Relaxed surfaces of Ta15Nb2Ti2Bi5O54 (P1)

Miller indices refer to the conventional cell with roughly a = 15.8 Å, b = 7.5 Å, c = 8.2 Å, alpha = 90.0°, beta = 92.7°, gamma = 89.9°. A slab's termination, or an adsorbate's site, needn't be the most stable one. Unless it was free, the lattice is the bulk crystal's, which may come from another functional.

A (20-1) slab (10 Bi, 4 Nb, 108 O, 30 Ta and 4 Ti atoms), relaxed in r2SCAN with the first 53 atoms held:
156
Lattice="7.4829 0 0 -0.0016 22.3367 0 0 0 25.8027" pbc="T T F"
O 2.285 20.434 11.328
O 5.191 20.532 11.302
Bi 3.631 15.58 11.397
O 0.02 22.088 11.428
O 3.729 18.112 11.523
O 2.144 5.588 11.565
O 5.346 5.624 11.581
Ta 5.517 18.765 11.623
O 3.73 3.298 11.658
Ti 1.916 18.744 11.67
O 1.463 8.691 11.756
O 6.027 8.686 11.753
Ta 5.726 0.017 11.903
Ta 1.988 22.242 11.91
O 2.327 13.649 12.011
O 5.179 13.605 12.023
Ta 1.78 3.505 12.117
Ti 5.693 3.572 12.167
O 1.554 16.661 12.19
O 6.008 16.742 12.227
O 7.48 19.237 12.272
O 7.469 4.249 12.43
Bi 7.468 6.57 12.354
O 3.758 0.143 12.504
O 1.459 1.75 12.509
O 5.994 1.851 12.478
O 3.735 8.646 13.294
Bi 3.785 6.076 13.38
O 2.237 11.124 13.361
O 5.223 11.101 13.351
O 0.014 12.765 13.412
Ta 1.921 9.301 13.526
Ta 5.559 9.28 13.529
O 1.948 18.798 13.684
O 5.533 18.856 13.677
O 1.286 21.377 13.749
O 6.211 21.443 13.737
Ta 5.662 12.933 13.83
O 3.751 16.536 13.803
O 2.297 4.169 13.882
O 5.171 4.204 13.885
O 7.478 9.573 13.983
Ta 1.922 12.984 13.967
O 1.578 7.245 14.114
O 5.885 7.197 14.069
Nb 5.683 16.619 14.164
Ta 1.808 16.697 14.174
Ta 0.013 19.639 14.206
O 3.76 13.254 14.353
O 1.467 14.898 14.361
O 6.03 14.867 14.379
O 0.001 17.573 14.544
O 3.741 21.507 15.193
O 3.725 14.744 7.119
O 5.449 16.976 7.23
O 2.026 16.971 7.324
O 7.476 15.17 7.518
O 3.708 0.471 7.605
O 0.02 18.781 7.58
Bi 3.727 11.495 7.678
O 5.356 20.541 7.703
O 1.258 1.943 7.839
Ta 1.931 15.107 7.811
Ta 5.525 15.113 7.807
O 6.094 1.964 7.876
O 2.086 20.574 7.902
O 1.263 4.702 8.022
O 6.224 4.702 8.054
Ta 5.647 18.703 8.083
Nb 5.626 0.13 8.209
Ta 1.916 0.163 8.24
O 2.265 10.191 8.245
O 5.202 10.192 8.225
Ta 1.865 18.699 8.213
O 7.456 22.065 8.192
O 1.707 13.223 8.331
O 5.766 13.228 8.293
O 3.756 18.563 8.543
Ta 0.027 3.31 8.581
O 2.263 7.409 9.205
O 5.232 7.438 9.196
O 3.753 4.938 9.297
Bi 3.997 2.762 9.529
O 0.004 9.039 9.451
Ta 1.894 5.653 9.588
Ta 5.611 5.692 9.605
O 5.265 15.406 9.628
O 2.178 15.406 9.654
O 3.743 12.625 9.809
Ta 1.879 9.223 9.874
Ta 5.608 9.261 9.87
O 1.343 18.184 9.948
O 6.14 18.221 9.878
O 2.287 0.464 10.028
O 5.222 0.484 10.001
O 0.008 6.015 10.005
O 1.294 3.429 10.131
O 6.037 3.414 10.129
Nb 1.792 12.873 10.293
Ta 5.668 12.901 10.256
O 3.744 9.469 10.394
O 6.076 11.201 10.538
O 7.467 13.79 10.476
O 1.418 11.188 10.575
Bi 0.015 16.091 10.633
O 2.326 1.656 15.119
O 5.187 1.657 15.145
O 0.005 3.336 15.243
Bi 3.849 19.316 15.339
O 5.241 9.245 15.518
O 2.22 9.313 15.535
Ta 1.908 22.316 15.476
Ta 5.583 22.304 15.497
O 3.747 6.759 15.578
O 5.969 12.546 15.717
O 1.518 12.534 15.756
O 0.017 0.337 15.939
Ta 1.844 3.593 15.88
Ta 5.652 3.618 15.852
O 1.291 19.869 15.9
O 6.174 19.944 15.863
O 2.256 17.056 16.025
O 5.252 17.095 16.003
O 3.74 3.766 16.158
Nb 1.869 7.19 16.17
Ta 5.613 7.235 16.185
O 6.01 5.396 16.433
O 7.478 7.891 16.433
O 1.475 5.373 16.467
Bi 0.089 10.172 16.472
Bi 3.743 9.708 17.342
O 2.123 22.023 17.362
O 5.392 22.022 17.366
O 1.45 2.662 17.486
O 6.028 2.709 17.492
O 3.729 19.843 17.455
Ti 1.808 12.721 17.59
Ta 5.674 12.757 17.551
O 2.41 7.947 17.722
Ta 1.726 20.077 17.737
Ti 5.834 20.131 17.749
O 5.041 7.926 17.767
O 3.759 12.557 17.788
O 5.419 14.758 17.848
Ta 1.964 16.521 17.843
Ta 5.568 16.606 17.823
O 1.625 10.92 17.912
O 5.915 10.915 17.929
O 2.111 14.72 17.86
O 0.016 16.49 17.993
Bi 7.449 1.351 18.058
O 0.026 13.062 18.097
O 0.022 20.671 18.381
O 3.771 16.793 18.516
O 5.842 18.509 18.452
O 1.667 18.441 18.577

A (20-1) slab (10 Bi, 4 Nb, 108 O, 30 Ta and 4 Ti atoms), relaxed in r2SCAN with the first 52 atoms held:
156
Lattice="7.4829 0 0 -0.0016 22.3367 0 0 0 25.939" pbc="T T F"
O 3.74 14.453 11.395
Bi 3.79 11.883 11.481
O 2.242 16.931 11.462
O 5.227 16.908 11.452
O 0.018 18.572 11.514
Ta 1.925 15.107 11.628
Ta 5.564 15.087 11.63
O 1.954 2.268 11.785
O 5.539 2.326 11.778
O 6.217 4.913 11.838
O 3.757 0.006 11.904
O 1.292 4.847 11.85
Ta 5.666 18.74 11.931
O 2.301 9.976 11.983
O 5.176 10.01 11.986
O 0 15.38 12.084
Ta 1.926 18.791 12.068
O 5.89 13.004 12.17
O 1.582 13.052 12.215
Nb 5.689 0.089 12.265
Ta 1.814 0.167 12.275
Ta 0.019 3.109 12.307
O 3.765 19.061 12.454
O 1.472 20.704 12.462
O 6.034 20.674 12.48
O 0.007 1.043 12.645
O 3.747 4.977 13.294
O 2.283 7.424 13.304
O 5.217 7.442 13.303
Bi 3.886 2.655 13.449
O 0.016 9.077 13.372
Ta 1.894 5.637 13.555
Ta 5.594 5.656 13.565
O 2.176 15.143 13.682
O 5.289 15.065 13.658
Ta 5.671 9.307 13.807
O 3.743 12.674 13.756
O 6.08 18.149 13.835
Ta 1.934 9.28 13.851
O 1.428 18.147 13.859
O 1.337 3.532 14.026
O 6.086 3.544 13.985
O 0.006 6.056 14
O 2.337 0.635 14.088
O 5.199 0.702 14.064
Nb 1.807 12.934 14.209
Ta 5.664 12.983 14.189
O 3.75 9.575 14.288
O 1.47 11.167 14.403
O 6.014 11.187 14.383
Bi 0.036 16.121 14.372
O -0.001 13.673 14.456
O 3.726 11.012 7.145
O 2.065 13.257 7.318
O 5.388 13.273 7.289
O 7.476 14.934 7.311
O 7.469 11.519 7.582
Bi 3.8 8.016 7.703
O 3.698 18.605 7.681
Ta 1.944 11.449 7.81
Ta 5.523 11.447 7.833
O 5.247 20.783 7.847
O 3.717 15.261 7.85
O 5.804 16.992 7.868
O 2.165 20.812 7.897
Ta 1.789 15.127 8.004
Ta 5.658 15.124 7.969
O 1.613 16.984 8.004
O 7.465 19.17 8.004
O 6.185 1.499 8.109
O 1.368 1.47 8.172
Ta 5.533 18.977 8.24
O 2.362 6.605 8.268
O 5.221 6.628 8.26
O 1.658 9.511 8.286
O 5.744 9.551 8.319
Nb 1.919 18.96 8.312
Bi 0.056 22.165 8.472
O 2.294 3.913 9.278
O 5.222 3.998 9.256
Bi 3.665 21.65 9.353
O 3.755 1.54 9.537
O 0.029 5.574 9.528
Ti 1.883 2.218 9.694
Ta 5.586 2.243 9.672
O 2.168 11.687 9.66
O 5.318 11.783 9.668
Ta 1.971 5.679 9.848
O 3.719 9.002 9.799
O 1.474 14.643 9.812
O 5.986 14.683 9.791
Ta 5.661 5.782 9.878
O 2.236 19.219 10.11
O 5.256 19.2 10.067
Ta 1.794 9.224 10.218
Ti 5.649 9.254 10.237
O 1.531 0.073 10.321
O 6.037 0.166 10.348
O 0.003 2.714 10.364
O 7.477 10.154 10.505
O 3.764 5.933 10.552
O 6.052 7.654 10.634
Bi 0.001 12.275 10.556
O 1.412 7.551 10.656
Bi 3.701 15.76 15.284
O 5.093 20.557 15.285
O 3.712 17.972 15.396
O 2.35 20.457 15.398
O 2.174 5.608 15.524
O 5.313 5.646 15.549
Ta 5.5 18.838 15.545
O 3.729 3.249 15.611
Ti 1.896 18.804 15.574
O 7.469 19.251 15.637
O 0.027 21.78 15.644
O 1.523 8.881 15.748
O 5.953 8.879 15.733
Ta 2.036 0.068 15.947
Ta 5.611 0.173 15.958
O 2.23 13.525 16.044
O 5.225 13.518 16.022
Ta 1.81 3.58 16.133
Ti 5.606 3.659 16.214
O 1.61 16.584 16.217
O 5.862 16.618 16.214
Bi 7.425 6.459 16.411
O 3.794 0.294 16.521
O 1.401 1.769 16.478
O 6.09 1.867 16.459
O 7.461 4.286 16.45
Ta 0.05 20.486 17.217
Bi 3.729 5.937 17.387
Ta 5.653 9.164 17.538
O 1.49 18.833 17.546
O 5.869 18.865 17.497
Ta 1.789 9.171 17.565
O 2.364 4.276 17.744
O 1.475 21.548 17.708
O 6.081 21.541 17.683
O 5.079 4.292 17.752
O 3.724 9.129 17.839
O 1.964 11.236 17.84
O 5.454 11.216 17.77
Ta 5.522 13.051 17.83
Ta 1.911 13.083 17.859
O 5.814 7.349 17.969
O 1.624 7.382 18.013
O 7.445 13.107 18.119
Ta 1.762 16.879 18.089
Nb 5.674 16.857 18.102
O 7.449 9.509 18.154
O 5.592 15.055 18.408
O 3.693 17.116 18.383
O 3.726 13.182 18.548
O 1.806 15.047 18.453
O 7.438 17.057 18.857

A (010) slab (10 Bi, 4 Nb, 108 O, 30 Ta and 4 Ti atoms), relaxed in r2SCAN with the first 66 atoms held:
156
Lattice="8.2385 0 0 -0.7332 15.8448 0 0 0 30.0199" pbc="T T F"
O 3.713 14.635 12.539
O 1.242 15.236 12.492
O 1.531 4.386 12.631
O 6.976 3.556 12.673
O 6.837 8.954 12.672
O 1.264 9.795 12.667
O 6.691 14.188 12.663
O 4.193 3.836 12.758
O 3.957 9.159 12.783
Ta 5.575 2.412 13.014
Nb 5.453 7.837 13.01
Ta 5.176 13.22 12.984
Ti 2.356 2.725 13.12
Ta -0.194 5.192 13.128
Ta 2.09 8.115 13.126
Ta -0.463 10.682 13.137
Ta 1.894 13.474 13.095
Ta 0.06 0.074 13.193
O 3.747 1.266 13.154
O 3.316 12.131 13.347
O 3.522 6.642 13.378
O 0.688 6.938 13.442
O 6.53 0.802 13.539
O 0.922 1.767 13.489
O 6.188 6.099 13.531
O 5.959 11.505 13.502
O 0.457 12.384 13.484
Bi 4.392 5.163 14.835
O 2.696 3.278 14.933
O 5.314 8.342 14.946
O 2.386 8.744 14.94
O 4.995 13.691 14.933
O 2.173 14.128 14.948
O 5.425 2.789 14.957
O -0.111 4.729 14.966
O -0.363 10.165 14.953
Bi 4.258 10.506 14.99
O -0.42 15.332 14.962
Bi 3.92 15.665 15.087
O 6.465 0.774 16.401
O 0.833 1.718 16.395
O 6.227 6.124 16.383
O 0.695 6.963 16.428
O 5.936 11.48 16.377
O 0.441 12.374 16.418
O 3.559 6.716 16.491
O 3.3 12.096 16.55
O 3.699 1.233 16.739
Ta 2.306 2.745 16.722
Ta 2.105 8.13 16.764
Ta 1.886 13.457 16.796
Ta 8.213 0.002 16.929
Nb 5.621 2.477 16.889
Ta 7.981 5.327 16.867
Ta 5.402 7.819 16.866
Ta 7.723 10.696 16.873
Ti 5.162 13.139 16.896
O 3.956 9.227 17.091
O 7.008 3.568 17.236
O 4.159 3.755 17.212
O 6.807 8.957 17.216
O 1.264 9.804 17.23
O 6.595 14.141 17.197
O 1.51 4.405 17.283
O 3.672 14.658 17.287
O 1.184 15.201 17.417
O 2.191 3.656 7.09
O 2.476 8.89 7.187
Bi 4.079 10.235 7.298
O 5.359 8.63 7.399
O 0.104 9.212 8.197
O 4.044 1.819 8.298
Ta 2.377 2.958 8.65
O 3.464 12.805 8.631
O 6.638 1.181 8.704
O 1.089 1.515 8.726
O 6.168 11.571 8.668
O 6.449 6.436 8.78
O 0.681 12.03 8.775
O 0.47 14.711 8.845
O 0.858 6.757 8.856
Ta 1.821 8.392 8.866
O 6.781 3.843 9.12
O 3.525 7.032 9.051
Ta 5.33 7.852 9.12
Nb 5.406 2.522 9.318
O 3.753 9.573 9.338
Ta 1.756 13.426 9.332
O 6.107 14.466 9.251
Ta 8.116 0.195 9.367
Ta 7.705 10.495 9.421
Ti 5.22 12.964 9.371
Ta 7.953 5.35 9.491
O 4.022 3.889 9.632
O 1.291 4.273 9.67
O 2.8 15.133 9.929
O 6.382 9.192 9.976
O 1.331 9.862 10.091
Bi 3.301 5.772 10.892
O 5.203 1.617 11.123
O 4.93 12.581 11.146
O 8.11 0.461 11.19
O 2.436 1.877 11.17
O 5.086 7.186 11.199
O 2.197 7.75 11.224
Bi 3.057 10.601 11.186
O 1.822 12.906 11.161
O 7.725 5.757 11.256
O 7.636 11.164 11.273
Ta 3.509 0.39 11.39
Ta 3.589 0.147 18.591
O 8.106 0.685 18.683
O 2.451 1.963 18.719
Bi 3.335 5.241 18.666
O 4.884 12.501 18.704
O 1.862 13.049 18.74
O 5.157 1.551 18.774
O 7.864 5.78 18.755
O 5.188 7.212 18.797
O 2.168 7.635 18.772
O 7.637 11.096 18.814
Bi 3.152 11.227 18.881
O 1.318 15.516 19.804
O 6.37 14.472 19.862
O 3.65 14.838 19.925
O 6.979 3.664 20.125
O 4.09 3.755 20.068
O 1.584 4.285 20.204
O 3.889 9.257 20.263
Ta 8.217 0.087 20.528
Ti 2.374 2.5 20.471
Nb 5.281 7.92 20.521
Ta 5.565 2.581 20.581
Ta -0.024 5.2 20.58
Ta 2.189 8.118 20.564
Ta -0.486 10.852 20.608
Ta 5.125 13.309 20.644
O 3.315 12.466 20.836
Ta 1.767 13.865 20.819
O 6.643 9.142 20.886
O 1.096 9.618 20.856
O 0.902 6.829 21.087
O 0.679 12.229 21.088
O 6.535 0.948 21.244
O 3.816 1.476 21.182
O 0.951 1.735 21.182
O 6.22 6.274 21.221
O 6.193 11.81 21.171
O 3.671 7.14 21.434
O 0.036 14.651 21.61
O 5.14 14.211 22.291
O 5.422 3.293 22.386
O 7.954 4.726 22.448
O 2.47 14.589 22.387
Bi 4.769 0.075 22.695
Bi 6.04 5.149 23.014

A (001) slab (10 Bi, 4 Nb, 108 O, 30 Ta and 4 Ti atoms), relaxed in r2SCAN with the first 72 atoms held:
156
Lattice="7.4829 0 0 -0.0104 15.8618 0 0 0 30.8151" pbc="T T F"
O 1.454 6.522 12.11
O 6.018 6.517 12.113
O 1.415 11.938 12.127
O 6.067 11.921 12.109
O 1.283 1.086 12.34
O 6.208 1.121 12.283
Ta 5.504 13.616 12.827
Ta 1.885 2.877 12.91
Ta 5.585 2.896 12.903
O -0.003 3.488 12.902
Ta 1.912 8.239 12.858
Ta 5.55 8.227 12.875
Ti 1.902 13.636 12.875
O 7.466 14.413 12.918
O 7.469 8.759 12.966
O 3.738 2.238 13.22
O 3.726 7.626 13.183
O 3.716 13.1 13.24
Ta 0.01 0.247 13.929
Bi 0.023 10.946 13.967
Bi 7.459 5.529 14.077
O 5.52 15.19 14.149
O 2.162 9.777 14.22
O 1.934 15.157 14.196
O 2.135 4.284 14.268
O 5.338 4.32 14.252
O 5.276 9.707 14.262
O 6.077 1.779 14.743
O 5.994 12.693 14.726
O 1.328 1.8 14.78
O 5.876 7.217 14.775
O 1.569 7.282 14.771
O 1.54 12.611 14.761
Bi 3.877 0.783 15.036
Bi 3.618 11.295 15.021
Bi 3.776 5.952 15.135
O 7.47 14.962 15.68
O 7.46 4.016 15.839
O 7.468 9.354 15.828
O 3.738 13.715 15.944
O 3.721 2.804 16.018
O 3.73 8.163 16.09
Nb 5.67 14.037 16.126
Ta 1.795 14.097 16.075
Ta 1.771 3.282 16.176
Ti 5.684 3.365 16.161
Nb 1.794 8.673 16.205
Ta 5.65 8.69 16.155
O 2.288 5.032 16.88
O 5.163 5.057 16.857
O 2.313 10.443 16.859
O 5.166 10.422 16.9
O 5.18 15.776 16.89
O 2.318 15.749 16.956
O 1.454 13.018 17.528
O 5.985 2.431 17.639
O 1.456 7.62 17.639
O 6 7.619 17.61
O 6.017 13.011 17.563
O 1.45 2.384 17.734
O 0.013 0.237 18.476
O 0.003 5.447 18.481
O 0.001 10.878 18.458
Ta 5.717 0.767 18.601
Ta 5.658 5.924 18.606
Ta 5.649 11.299 18.616
Ta 1.981 0.697 18.688
Ta 1.921 5.938 18.656
O 3.737 6.459 18.733
Ta 1.909 11.434 18.671
O 3.747 11.902 18.734
O 3.75 1.295 18.915
O 3.714 13.464 7.128
O 0.043 13.767 7.114
O 0.049 2.982 7.239
O 3.762 8.064 7.21
O 7.456 8.346 7.16
O 3.676 2.726 7.287
Ta 1.889 13.736 7.831
Nb 5.611 13.724 7.798
Ta 1.866 3.019 7.947
Ti 5.594 3.027 7.9
Ta 5.606 8.334 7.877
Nb 1.872 8.354 7.884
O 5.405 4.588 8.638
O 2.082 4.677 8.649
O 2.082 9.946 8.628
O 5.393 9.942 8.645
O 5.374 15.282 8.623
O 2.135 15.302 8.68
O 5.798 12.556 9.113
O 1.691 12.563 9.155
O 5.781 1.968 9.281
O 5.81 7.232 9.256
O 1.674 7.276 9.266
O 1.68 1.988 9.415
O 0.008 5.252 10.243
O 0.006 10.658 10.19
O 0.004 15.844 10.228
Ta 5.615 5.521 10.43
Ta 1.906 0.307 10.541
Ta 5.661 0.407 10.464
Ta 1.906 5.553 10.476
O 3.747 6.063 10.479
Ta 5.613 10.943 10.452
Ta 1.874 11.019 10.519
O 3.753 11.458 10.458
O 3.75 0.837 10.69
O 5.226 14.53 11.228
O 5.226 3.875 11.338
O 2.224 9.33 11.34
O 5.248 9.311 11.341
O 2.246 14.488 11.31
O 2.254 3.895 11.37
O 5.197 14.942 19.476
O 2.295 4.299 19.602
O 2.203 9.746 19.56
O 5.23 9.693 19.563
O 5.288 4.323 19.718
O 2.132 15.023 19.749
O 6.046 6.978 20.233
O 1.313 12.432 20.227
O 6.019 12.402 20.23
O 1.354 1.729 20.341
O 6.235 1.663 20.302
O 1.432 6.96 20.252
Ta 5.579 8.734 21.188
Ta 1.938 8.801 21.231
O -0.005 9.132 21.198
Ta 5.384 14.196 21.194
Ta 5.642 3.402 21.331
Ta 1.99 3.529 21.301
O 0.069 3.94 21.282
Ti 1.872 13.994 21.328
O 3.743 7.908 21.398
O 3.584 13.212 21.438
O 7.176 15.033 21.406
O 3.791 2.612 21.639
Ta 0.188 1.026 21.749
Bi 0.068 6.32 22.038
Bi 7.364 11.649 21.964
O 4.578 15.573 22.144
O 2.348 10.341 22.227
O 2.402 5.025 22.331
O 5.145 10.287 22.255
O 1.816 15.718 22.387
O 5.226 4.863 22.464
O 6.333 1.96 22.71
O 1.455 2.259 22.79
O 5.892 7.605 22.828
O 1.588 7.674 22.837
O 5.816 12.978 22.76
O 1.302 13.057 22.795
Bi 3.797 11.753 23.016
Bi 3.862 6.502 23.074
Bi 3.385 1.072 23.167

A (101) slab (10 Bi, 4 Nb, 108 O, 30 Ta and 4 Ti atoms), relaxed in r2SCAN with the first 74 atoms held:
156
Lattice="7.4829 0 0 -0.0149 18.2085 0 0 0 29.9831" pbc="T T F"
O 1.464 4.409 12.056
O 6.027 4.418 12.091
O 7.479 0.372 12.196
O -0.007 12.025 12.238
O 5.872 16.198 12.223
O 1.564 16.255 12.189
Bi 7.455 14.377 12.363
Ta 1.88 11.484 12.521
Ta 5.581 11.498 12.506
O 2.324 1.809 12.624
O 5.176 1.809 12.67
O 1.279 9.629 12.821
O 6.204 9.635 12.755
Nb 1.789 18.143 12.84
Ta 5.646 18.136 12.788
O 5.184 7.045 12.975
O 3.726 17.637 12.969
O 2.278 7.043 13.075
O 3.733 11.054 13.086
O 2.13 13.353 13.096
O 5.333 13.378 13.066
Bi 3.772 15.233 13.116
O 3.758 3.958 13.637
Ta 5.659 3.368 13.804
Ta 1.919 3.513 13.792
O 0.011 2.92 13.854
O 7.472 7.629 14.483
Ta 0.006 9.599 14.619
O 7.456 13.824 14.619
O 5.996 17.839 14.57
O 1.452 17.853 14.595
O 6.072 11.333 14.652
O 1.324 11.369 14.676
Ti 1.908 6.916 14.796
Ta 5.51 6.877 14.762
O 6.073 5.041 14.888
O 1.421 5.063 14.896
O 2.283 15.2 15.088
O 5.158 15.213 15.056
O 5.526 8.879 15.229
Ti 5.68 13.389 15.2
O 1.94 8.87 15.287
O 3.717 12.824 15.326
Ta 1.767 13.322 15.251
O 2.234 2.428 15.42
O 5.22 2.412 15.439
O 3.722 6.603 15.364
Bi 3.872 10.577 15.363
O 3.733 17.312 16.096
Ta 5.654 16.776 16.224
O -0.002 16.295 16.329
Ta 1.917 16.811 16.263
O -0.007 9.367 16.698
O 1.546 6.854 16.941
O 6 6.912 16.873
O 5.98 13.223 16.941
Bi 0.029 5.01 16.985
O 1.446 13.225 17.047
O 7.475 2.608 17.081
Ta 1.918 2.095 17.22
Ta 5.556 2.092 17.241
O 1.46 0.225 17.329
O 6.024 0.222 17.334
Ta 1.801 8.774 17.442
O 5.186 10.641 17.41
O 3.744 8.374 17.498
Nb 5.676 8.743 17.515
O 2.324 10.646 17.481
O 2.168 4.082 17.74
O 3.732 1.694 17.788
O 5.282 4.039 17.809
Bi 3.624 5.799 17.769
O 2.265 15.784 17.902
O 5.199 15.788 17.884
O 1.926 7.597 7.361
O 7.193 9.259 7.462
O 5.244 11.355 7.844
O 2.065 11.096 7.851
Ta 1.486 9.29 8.039
O 4.031 8.76 8.142
O 2.166 16.513 8.172
O 5.166 16.939 8.184
Bi 3.617 6.717 8.34
Ti 5.602 9.689 8.305
O 3.618 13.276 8.666
O 7.411 12.515 8.809
Ta 1.834 12.642 9.099
Ta 5.46 12.827 9.105
O 0.021 5.034 9.604
O 5.958 14.524 9.732
O 1.654 2.769 9.792
O 5.881 2.821 9.808
O 1.436 9.142 9.847
Ta 5.458 16.436 9.813
Ta 1.908 16.254 9.862
O 7.447 16.877 9.898
Bi 0.025 0.895 9.985
O 3.739 4.427 10.001
O 5.994 9.466 10.034
O 1.454 14.326 9.987
O 2.309 6.6 10.122
O 5.264 6.671 10.06
Ta 1.746 4.571 10.29
Nb 5.744 4.566 10.321
O 3.716 15.92 10.536
O 2.148 0.074 10.556
O 5.309 0.098 10.661
Bi 3.644 1.728 10.676
O 2.216 11.69 10.668
O 5.129 11.943 10.707
Ta 5.692 8.06 11.346
O 3.716 8.658 11.377
O 0.012 7.538 11.486
Ta 1.938 8.047 11.483
O 3.651 12.817 18.474
Ta 5.418 12.274 18.563
O 7.418 11.634 18.66
Ta 1.704 12.173 18.72
O 5.819 2.011 19.334
O -0.002 4.415 19.324
O 5.941 8.448 19.328
O 1.451 8.526 19.265
O 0.015 16.158 19.269
O 1.657 2.079 19.359
Bi 7.439 0.144 19.458
O 2.298 5.97 19.744
Ta 1.955 15.65 19.679
O 6.034 13.605 19.808
Ta 5.575 15.66 19.788
O 1.255 13.781 19.929
Bi 3.687 1.173 20.049
Ta 5.715 3.925 20.114
Nb 1.804 4.081 20.119
O 5.244 5.862 20.088
O 4.97 11.064 20.104
O 3.743 3.455 20.17
O 2.032 17.468 20.25
O 5.404 17.517 20.18
O 2.274 11.225 20.264
O 3.745 15.29 20.29
Ta 1.784 7.681 20.94
Ta 5.63 7.539 20.973
O -0.003 7.005 21.317
O 3.693 7.6 21.309
O 7.318 11.27 21.418
O 6.721 15.197 21.534
Ta 7.221 13.388 21.6
O 6.113 3.523 21.75
O 1.502 4.061 21.798
Ta 5.335 10.943 21.884
O 1.542 9.175 21.978
Ti 1.791 11.119 21.957
O 5.771 9.074 22.136
O 1.31 12.922 22.531
O 3.566 10.969 22.593
O 5.722 12.739 22.582
